Relaxed crystal structures

SrCa3Pt (Pbcm), relaxed in r2SCAN:
{"group": "Pbcm", "cell": {"a": 6.921, "b": 7.569, "c": 13.533}, "sites": [["Sr", "4c", 0.6034, 0.25, 0], ["Ca", "4d", 0.5838, 0.98, 0.25], ["Ca", "8e", 0.073, 0.1086, 0.1263], ["Pt", "4d", 0.208, 0.8101, 0.25]]}

Ca6Pt5 (C2/m), relaxed in r2SCAN:
{"group": "C2/m", "cell": {"a": 13.812, "b": 3.908, "c": 26.22, "beta": 129.79}, "sites": [["Ca", "4i", 0.1426, 0, 0.0888], ["Ca", "4i", 0.8585, 0, 0.0771], ["Ca", "4i", 0.1401, 0, 0.2482], ["Ca", "4i", 0.8612, 0, 0.2443], ["Ca", "4i", 0.1378, 0, 0.4251], ["Ca", "4i", 0.8694, 0, 0.4139], ["Pt", "4i", 0.4217, 0, 0.0154], ["Pt", "4i", 0.5799, 0, 0.1509], ["Pt", "4i", 0.4272, 0, 0.1853], ["Pt", "4i", 0.4213, 0, 0.3491], ["Pt", "4i", 0.5862, 0, 0.488]]}
